Relaxed structures: amorphous Hf45Y31Zr24 oxynitride with 50% N

A learned potential made each cell by melting and quenching, and DFT then relaxed it at 0 K.

A cell of the glass, with its volume free (Hf19N31O31Y13Zr10), relaxed in r2SCAN+rVV10:
104
Lattice="11.1814 0 0 0 11.1814 0 0 0 11.1814" pbc="T T T"
O 8.741 7.944 0.01
O 9.61 2.468 0.148
Zr 2.644 2.708 0.086
N 7.406 11.016 0.165
N 1.75 0.8 0.3
N 3.382 7.646 0.391
Y 10.569 6.696 0.484
O 5.953 7.565 0.496
O 4.54 10.163 0.477
Hf 7.885 3.53 0.737
Hf 4.576 5.841 0.84
O 4.325 1.669 0.951
N 1.479 5.919 0.997
N 0.413 8.802 1.037
O 6.401 4.972 1.104
Y 9.446 9.61 1.109
Zr 11.149 1.317 1.233
O 0.979 3.073 1.383
O 3.651 4.072 1.637
Y 7.677 6.793 1.762
Hf 1.955 7.792 1.874
Y 3.054 0.108 2.023
Hf 7.243 0.139 2.242
N 6.809 2.222 2.177
Zr 5.144 8.807 2.174
O 9.326 0.519 2.396
Hf 4.876 2.765 2.646
N 7.478 9.143 2.582
O 4.521 6.788 2.743
O 9.929 6.919 2.698
O 8.717 4.02 2.76
Y 1.573 4.638 2.81
N 3.144 9.281 2.789
O 5.309 10.93 2.797
N 0.824 0.624 3.279
O 3.756 1.495 3.902
N 7.372 6.498 3.874
N 1.634 6.981 3.91
Hf 7.625 2.87 4.019
Zr 9.355 5.573 4.072
Hf 10.212 0.29 4.272
N 5.777 3.643 4.324
O 7.174 0.691 4.375
N 5.422 8.766 4.402
O 9.719 9.556 4.402
O 3.091 4.372 4.473
O 11.167 4.596 4.536
Hf 7.606 8.411 4.545
Y 5.309 5.97 4.615
Hf 3.277 8.522 4.661
Hf 11.163 8.004 4.782
Hf 5.356 10.779 4.878
Zr 1.945 0.408 5.124
O 1.373 9.479 5.188
O 9.04 1.852 5.334
O 8.394 4.321 5.554
N 9.352 7.108 5.634
Zr 4.285 3.043 5.735
Zr 2.037 5.708 5.783
N 0.115 0.64 6.024
N 3.627 10.345 5.971
N 3.579 7.044 6.113
O 7.081 10.041 6.174
Y 10.468 3.41 6.38
O 6.333 6.913 6.42
Hf 7.59 0.82 6.486
O 2.777 1.788 6.528
N 0.742 7.191 6.539
N 5.616 1.386 6.643
O 1.32 4.125 6.924
Hf 8.035 5.901 6.85
N 4.325 4.493 7.087
Y 2.06 8.887 7.383
Hf 4.029 0.426 7.834
O 9.77 5.073 7.814
Zr 4.724 6.495 7.836
Hf 10.892 0.24 7.958
Hf 10.536 7.231 8.013
N 8.68 0.225 8.156
Hf 1.894 2.748 8.252
O 8.492 7.485 8.292
Y 7.3 9.407 8.305
O 1.884 11.04 8.348
N 11.06 2.244 8.428
O 6.866 5.153 8.356
O 11.125 9.244 8.358
N 3.216 7.771 8.876
Y 5.421 3.602 8.992
O 5.975 7.812 9.001
N 5.269 10.489 9.035
N 3.802 1.902 9.337
N 0.263 6.446 9.607
Y 10.58 4.154 9.771
N 1.768 3.977 9.858
N 4.445 5.395 10.006
Y 7.433 6.446 10.035
Hf 8.638 0.989 10.177
Zr 2.235 6.143 10.179
Hf 4.574 8.635 10.205
N 6.947 2.381 10.295
Y 1.058 10.041 10.466
Zr 5.491 0.669 10.655
N 10.357 11.11 10.779
N 8.933 5.155 11.156

A cell of the glass, with its volume free (Hf19N31O31Y13Zr10), relaxed in r2SCAN+rVV10:
104
Lattice="11.306 0 0 0 11.306 0 0 0 11.306" pbc="T T T"
O 8.616 6.355 0.001
Hf 8.394 8.365 0.035
Y 4.843 2.011 0.079
Hf 4.212 7.41 0.346
O 11.034 4.858 0.43
N 10.51 8.305 0.37
O 1.412 2.789 0.458
O 6.509 0.66 0.745
N 7.056 3.538 0.703
N 0.504 11.148 0.677
N 9.775 2.035 0.812
O 8.829 10.456 0.846
O 4.149 3.783 0.951
Y 2.209 4.866 1.11
N 3.251 0.758 1.163
O 6.942 8.699 1.35
Hf 10.204 0.283 1.813
O 4.289 8.814 1.871
Hf 5.767 4.483 2.062
Y 9.319 4.742 2.058
Zr 7.131 10.641 2.109
N 4.472 6.194 2.244
Hf 0.1 8.096 2.264
Y 1.648 1.937 2.538
N 1.491 6.57 2.471
Hf 3.692 10.699 2.54
N 7.314 5.646 3.049
O 2.018 9.24 2.954
Y 6.238 7.636 3.149
O 11.058 3.806 3.213
N 10.291 6.522 3.176
O 8.353 0.417 3.303
O 2.321 3.892 3.318
Hf 3.157 7.459 3.298
O 5.579 11.046 3.449
O 11.12 0.954 3.717
N 10.57 9.316 3.734
N 5.586 3.422 3.792
N 2.733 0.561 3.968
Hf 0.727 5.476 4.099
O 7.786 8.89 4.078
O 8.58 3.219 4.291
Hf 3.829 4.344 4.561
Hf 9.448 7.669 4.614
Y 6.678 1.617 4.745
N 4.554 8.319 4.656
Y 1.197 10.315 4.651
Zr 10.447 2.66 4.902
Hf 7.305 4.727 4.87
N 2.774 6.115 4.95
Y 9.272 10.698 5.126
O 5.416 5.386 5.684
Zr 3.212 1.091 5.867
N 0.22 4.119 5.866
N 8.676 5.947 5.886
N 11.3 7.152 5.917
Y 5.55 9.965 5.898
O 3.503 3.251 6.185
Hf 4.284 7.043 6.178
O 7.455 11.108 6.22
N 5.163 1.076 6.441
O 3.053 10.415 6.405
O 7 3.25 6.459
O 0.038 10.363 6.486
O 1.352 1.485 6.63
N 9.715 1.567 6.69
N 8.955 8.867 6.659
Hf 10.626 5.584 6.975
N 6.043 7.962 7.01
Zr 7.887 7.143 7.382
Zr 10.884 8.612 7.45
Zr 5.328 4.141 7.625
Y 1.727 3.533 7.662
Hf 11.245 0.699 7.891
O 3.554 7.856 7.918
Zr 8.252 2.443 7.961
O 3.553 5.123 8.068
O 6.718 5.519 8.198
Zr 8.134 10.274 8.218
O 5.469 10.212 8.29
O 9.691 6.836 8.431
Hf 5.459 0.977 8.454
N 0.66 5.284 8.617
Y 3.06 9.977 8.596
N 10.055 10.364 8.93
Hf 2.267 6.572 8.955
Hf 5.604 8.259 9.032
N 7.583 0.863 9.065
N 0.59 2.165 9.227
N 5.845 2.982 9.18
N 0.884 8.267 9.156
O 1.306 10.964 9.27
N 7.61 8.632 9.44
N 3.711 0.941 9.538
N 8.959 3.381 9.674
Y 7.204 4.984 10.262
Y 10.795 6.477 10.317
O 4.136 8.938 10.305
Hf 0.022 9.763 10.407
O 5.7 6.736 10.526
Zr 1.924 1.024 10.712
Hf 10.852 3.139 10.689
N 2.599 6.44 10.904
Zr 7.989 1.922 11.108

A cell of the glass, with its volume free (Hf19N31O31Y13Zr10), relaxed in r2SCAN+rVV10:
104
Lattice="11.3813 0 0 0 11.3813 0 0 0 11.3813" pbc="T T T"
Y 1.859 4.571 0.142
O 5.691 10.061 0.168
N 10.727 11.129 0.354
O 0.103 8.204 0.506
O 3.577 3.324 0.553
Hf 5.691 3.64 0.561
O 11.302 5.641 0.635
O 3.345 11.304 0.647
O 7.73 0.125 0.814
N 7.781 3.166 0.866
N 8.819 8.866 0.872
O 1.242 2.026 1.121
N 3.16 8.478 1.055
O 6.088 7.511 1.19
Hf 4.161 6.665 1.26
N 5.457 1.666 1.417
Zr 9.685 6.778 1.384
Hf 3.39 1.648 1.605
Hf 10.499 9.706 1.772
Y 6.955 9.628 1.892
N 5.317 5.04 2.088
O 2.389 5.928 2.097
Hf 1.348 7.762 2.14
Hf 7.444 1.574 2.361
Zr 3.295 10.088 2.417
N 1.301 9.788 2.652
Y 0.063 1.342 2.918
N 8.631 5.81 2.877
Zr 6.728 6.526 2.961
N 10.709 7.742 3.137
N 9.302 1.634 3.345
O 3.232 0.702 3.382
O 10.295 10.613 3.54
N 4.639 9.293 3.769
Y 9.121 3.775 3.943
Zr 5.112 4.103 3.916
N 7.556 8.25 3.948
N 7.201 11.293 3.86
N 6.727 2.821 3.973
N 0.078 3.517 3.989
Y 1.581 5.232 4.188
O 1.782 7.513 4.251
Hf 9.241 7.16 4.49
N 3.17 3.702 4.577
N 5.925 5.788 4.685
Y 0.466 9.501 4.748
Hf 8.989 0.19 4.842
O 0.942 0.822 4.912
Hf 6.334 9.665 4.949
Hf 3.172 0.439 5.49
O 9.065 5.225 5.538
Y 3.415 8.341 5.536
Hf 6.485 1.785 5.693
Hf 0.903 2.715 5.678
O 5.18 0.203 6.005
N 2.237 10.149 6.13
O 10.464 10.482 6.208
N 8.369 1.572 6.351
Hf 5.756 6.661 6.506
N 9.511 7.632 6.513
N 5.468 8.646 6.535
O 7.773 10.178 6.537
N 1.327 4.545 6.634
O 5.533 3.319 6.651
Hf 3.418 4.174 6.707
N 3.779 6.282 6.747
N 2.601 1.806 6.939
O 11.088 2.282 7.345
Hf 8.884 5.884 7.358
Y 0.695 0.193 7.468
Zr 9.36 9.378 7.594
N 6.92 5.973 8.062
Y 6.12 10.065 8.172
Hf 8.951 1.526 8.381
Zr 0.476 4.037 8.41
Zr 5.914 4.041 8.68
N 3.855 4.174 8.696
N 10.176 5.128 8.734
O 7.876 3.241 8.806
N 10.127 11.067 8.908
Y 3.274 6.654 8.985
O 10.638 8.276 9.093
Y 3.275 1.856 9.184
O 7.918 9.053 9.215
N 7.511 0.433 9.465
O 4.624 11.253 9.47
N 1.531 0.288 9.618
O 1.287 5.717 9.607
O 5.041 8.27 9.567
O 2.374 8.631 9.589
O 10.057 2.497 10.043
O 1.409 3.021 9.954
O 5.439 2.445 10.081
Hf 10.838 6.54 10.058
Y 0.554 9.674 10.17
Y 6.984 7.244 10.333
O 6.509 4.917 10.527
Zr 8.602 4.05 10.608
Zr 3.849 9.614 10.598
Zr 8.818 10.543 10.566
Hf 0.273 1.39 10.766
Hf 6.05 0.638 10.925
N 8.918 6.179 10.918
O 3.718 5.879 10.984

A cell of the glass, with its volume free (Hf19N31O31Y13Zr10), relaxed in r2SCAN+rVV10:
104
Lattice="11.2417 0 0 0 11.2417 0 0 0 11.2417" pbc="T T T"
Y 4.411 3.886 0.045
Y 1.896 1.241 0.134
Hf 2.597 6.434 0.121
O 9.046 10.721 0.315
Zr 10.89 3.949 0.358
N 10.428 7.885 0.546
O 6.554 2.07 0.567
N 4.599 6.499 0.609
O 4.206 9.56 0.883
Hf 5.343 0.129 1.202
O 0.794 10.685 1.172
N 2.462 4.612 1.335
O 1.712 7.906 1.324
O 7.356 7.002 1.381
Y 8.593 8.945 1.401
Zr 10.078 0.792 1.461
Hf 5.476 8.083 1.566
N 3.47 0.738 1.733
O 0.396 2.37 1.703
O 5.361 4.064 1.92
Hf 8.776 5.648 2.03
N 10.817 5.048 2.197
Y 2.496 9.814 2.421
N 6.436 9.967 2.444
Hf 6.774 2.817 2.46
Zr 0.3 7.115 2.565
N 8.644 1.641 2.7
Y 4.084 5.461 2.878
Hf 1.266 4.037 2.981
O 9.51 7.298 3.084
N 5.73 1.298 3.317
N 7.927 4.35 3.306
N 4.045 7.891 3.277
N 9.446 10.15 3.27
Hf 7.528 0.069 3.666
Hf 3.642 1.202 3.717
N 1.777 5.912 3.807
O 1.517 0.45 3.897
O 3.048 3.216 3.862
N 1.06 8.654 3.92
N 6.793 7.364 4.133
Hf 5.525 8.976 4.405
Zr 9.417 2.652 4.46
O 3.875 10.48 4.523
Zr 8.649 8.491 4.582
Hf 11.166 10.388 4.609
Zr 2.52 7.506 4.745
O 0.214 3.314 4.827
O 5.212 4.769 4.758
Zr 7.207 5.514 5.002
N 7.263 9.939 5.202
N 10.304 0.927 5.351
O 7.778 1.482 5.561
Hf 1.061 1.568 5.832
Hf 3.898 3.598 5.792
N 8.892 4.122 5.815
O 3.216 1.61 5.889
O 8.513 7.007 6.018
O 4.74 8.539 6.181
N 9.965 9.373 6.194
Hf 3.186 10.071 6.467
N 1.271 10.816 6.468
Hf 8.581 11.044 6.58
O 2.239 8.243 6.702
Hf 10.574 4.122 6.965
O 6.61 5.469 6.982
N 2.921 4.737 7.104
O 5.239 3.039 7.197
Y 7.45 3.103 7.18
Y 6.698 7.944 7.296
Hf 9.851 7.528 7.44
N 0.668 2.574 7.618
N 11.067 5.929 7.608
O 7.25 10.004 7.877
Hf 0.053 10.239 8.03
O 4.027 10.546 8.15
N 9.611 0.168 8.318
Y 4.913 5.195 8.252
Y 1.761 6.886 8.301
O 9.398 3.383 8.509
Y 4.941 1.249 8.644
Hf 2.141 3.569 8.835
N 8.479 7.223 8.928
O 5.357 7.287 8.874
N 7.174 1.749 8.989
N 11.134 8.396 8.973
Hf 10.652 1.7 9.203
O 3.111 5.234 9.721
N 0.732 11.215 9.743
N 3.447 2.395 9.785
Y 7.723 10.861 9.782
Y 4.495 9.138 9.894
O 6.187 4.454 9.96
N 2.434 8.161 10.066
Zr 10.111 6.668 10.212
O 0.843 2.906 10.27
Zr 7.832 3.014 10.391
O 5.487 11.203 10.413
O 0.59 5.577 10.475
Y 6.897 6.562 10.469
Zr 0.748 9.167 10.851
O 6.579 8.794 11.001
N 9.654 2.146 11.068
N 8.964 5.01 11.23

A cell of the glass, with its volume free (Hf19N31O31Y13Zr10), relaxed in r2SCAN+rVV10:
104
Lattice="11.3241 0 0 0 11.3241 0 0 0 11.3241" pbc="T T T"
N 0.915 4.99 0.016
Y 8.69 0.831 0.091
O 5.608 5.882 0.308
Y 1.904 10.91 0.281
Hf 0.584 2.972 0.373
Y 3.471 4.789 0.447
Y 6.816 3.943 0.453
Hf 10.648 9.13 0.485
O 5.216 8.665 0.585
N 1.313 8.807 0.942
Y 10.372 5.912 1.124
O 9.07 10.377 1.284
O 5.089 0.349 1.491
O 9.509 7.879 1.626
N 7.669 1.947 1.849
O 2.255 3.323 1.757
O 4.921 3.622 1.879
O 3.481 6.336 2.004
O 2.347 0.444 2.249
O 11.224 2.066 2.161
Y 5.406 7.232 2.163
Zr 2.138 7.76 2.506
Zr 3.61 2.021 2.625
O 6.878 5.53 2.727
O 0.773 6.201 2.8
Zr 6.537 0.645 2.925
N 9.926 4.539 2.883
Zr 9.057 9.342 3.136
O 3.953 8.618 3.253
N 10.914 10.315 3.349
Y 9.232 2.413 3.401
Y 0.809 3.959 3.388
Hf 0.713 0.635 3.506
O 7.075 9.919 3.47
Hf 5.863 3.974 3.677
N 5.307 2.008 3.915
Hf 8.551 5.601 3.928
N 9.405 7.473 4.148
N 2.479 2.55 4.48
N 1.436 8.281 4.463
O 7.72 3.714 4.631
Hf 11.304 6.756 4.626
O 7.967 0.866 4.689
O 4.57 5.033 4.707
Hf 3.283 9.64 4.858
N 10.87 1.711 4.965
N 1.694 11.083 5.254
Zr 0.002 9.758 5.369
O 9.146 9.847 5.416
N 1.106 5.15 5.502
N 4.9 10.803 5.476
O 9.764 5.308 5.642
Hf 6.918 10.312 5.611
Hf 2.933 4.305 5.716
O 7.199 6.055 5.681
Y 4.581 1.589 6.009
Zr 9.256 0.929 6.392
Zr 1.237 1.649 6.382
Y 5.299 6.995 6.436
Y 8.802 7.599 6.4
N 11.2 7.928 6.532
N 3.517 8.462 6.475
Hf 7.769 4.263 6.69
N 6.772 8.659 6.752
Hf 1.874 7.261 6.994
O 3.471 5.768 7.064
N 5.97 3.352 7.241
Hf 11.065 4.711 7.204
N 3.091 2.983 7.326
O 10.833 11.139 7.298
N 7.546 11.286 7.409
N 8.564 2.529 7.509
N 0.018 2.731 7.743
O 1.983 0.54 8.086
N 9.058 5.296 8.12
Y 3.589 10.073 8.075
O 4.855 0.844 8.206
Hf 4.546 4.403 8.322
N 0.963 5.824 8.32
Hf 6.796 1.693 8.418
O 9.002 8.571 8.391
O 5.703 6.106 8.474
Y 11.042 9.204 8.605
Hf 7.176 9.503 8.625
O 1.831 8.477 8.676
Zr 0.145 1.118 9.237
Hf 3.314 1.798 9.256
N 5.189 9.228 9.288
Hf 9.134 3.551 9.524
Zr 8.88 6.698 9.695
N 4.35 3.389 10.044
N 7.501 2.542 10.142
Hf 1.283 6.618 10.087
O 7.279 7.827 10.083
O 3.333 6.458 10.213
Zr 5.255 7.298 10.151
O 7.084 11.014 10.238
O 3.622 11.19 10.33
N 10.68 7.56 10.414
N 11.097 10.668 10.394
N 1.669 1.722 10.561
N 10.32 2.256 10.572
N 8.761 5.055 10.97
Hf 5.338 10.447 11.072

A cell of the glass, with its volume free (Hf19N31O31Y13Zr10), relaxed in r2SCAN+rVV10:
104
Lattice="11.3476 0 0 0 11.3476 0 0 0 11.3476" pbc="T T T"
O 2.096 1.106 0.14
Y 6.64 3.043 0.567
Y 8.049 6.407 0.625
Hf 6.905 9.496 0.627
N 2.76 9.872 0.824
O 3.454 5.509 0.929
O 5.267 8.21 0.867
N 4.685 2.108 0.978
O 6.406 5.169 0.971
N 10.668 0.253 1.058
O 1.163 3.253 1.394
Zr 10.169 9.567 1.38
Hf 3.209 3.461 1.658
O 8.396 8.313 1.747
Y 4.537 0.018 1.829
Y 10.495 3.752 1.91
N 0.264 8.177 1.989
Hf 0.964 1.15 2.136
O 8.267 2.734 2.14
O 9.232 5.476 2.306
N 6.737 10.735 2.264
Y 4.875 6.478 2.407
Zr 9.179 0.873 2.553
Zr 2.053 9.21 2.632
O 2.834 1.758 2.902
N 10.719 1.93 3.219
O 3.874 4.478 3.221
N 9.522 10.294 3.315
Y 10.285 7.053 3.437
N 1.183 10.915 3.449
N 3.07 7.702 3.73
O 3.797 10.408 3.705
Y 7.939 4.045 3.849
Zr 7.515 9.589 3.793
N 6.297 5.436 3.942
N 5.887 8.22 4.076
N 0.282 5.478 4.25
O 6.353 2.612 4.484
Y 2.682 0.77 4.838
Zr 4.875 4.181 4.926
N 8.632 7.563 4.913
Y 11.034 10.532 4.993
Hf 1.914 6.722 5.075
Hf 4.28 8.948 5.107
Hf 6.756 6.841 5.328
O 0.208 8.26 5.368
N 7.322 10.843 5.437
O 9.213 3.74 5.655
Zr 5.933 1.098 5.77
Hf 11.169 4.305 5.81
N 3.109 5.198 5.912
N 4.162 2.366 6.108
N 1.152 2.764 6.149
O 4.358 10.917 6.165
N 9.974 0.889 6.483
Hf 9.827 7.509 6.542
N 5.872 5.254 6.63
N 2.871 7.932 6.55
O 5.602 7.974 6.724
N 1.457 11.061 6.652
Hf 2.814 3.43 7.15
Zr 8.554 10.83 7.078
N 10.945 5.898 7.183
Hf 4.207 6.36 7.308
N 6.837 1.851 7.407
Zr 8.871 2.578 7.384
O 10.121 9.384 7.405
Hf 0.399 1.322 7.52
Y 1.279 8.953 7.644
Hf 3.238 0.084 7.853
N 8.467 7.093 8.033
Hf 6.068 3.756 8.137
O 10.638 3.259 8.275
Hf 6.645 8.036 8.54
N 2.401 1.891 8.635
N 8.005 4.168 8.601
N 3.962 4.724 8.586
N 7.27 9.978 8.561
O 8.706 0.846 8.801
Zr 9.709 5.316 8.805
O 4.78 0.622 8.955
N 2.656 10.031 9.229
O 4.799 7.484 9.254
Zr 6.725 0.488 9.449
N 0.023 0.696 9.548
Y 9.348 8.774 9.595
O 5.678 2.787 9.899
O 1.076 5.184 10.138
Y 0.863 2.916 10.325
Hf 3.085 5.491 10.3
Hf 3.883 1.86 10.378
O 9.829 6.45 10.549
O 2.509 7.45 10.47
O 7.388 7.96 10.492
N 11.281 9.1 10.613
Hf 1.264 10.716 10.615
Hf 9.666 0.971 10.664
Hf 3.927 8.884 10.724
O 2.957 3.529 10.863
O 5.461 10.534 10.952
O 7.629 1.242 11.11
O 10.137 2.877 11.213
O 8.734 10.235 11.171
Y 0.556 7.115 11.319
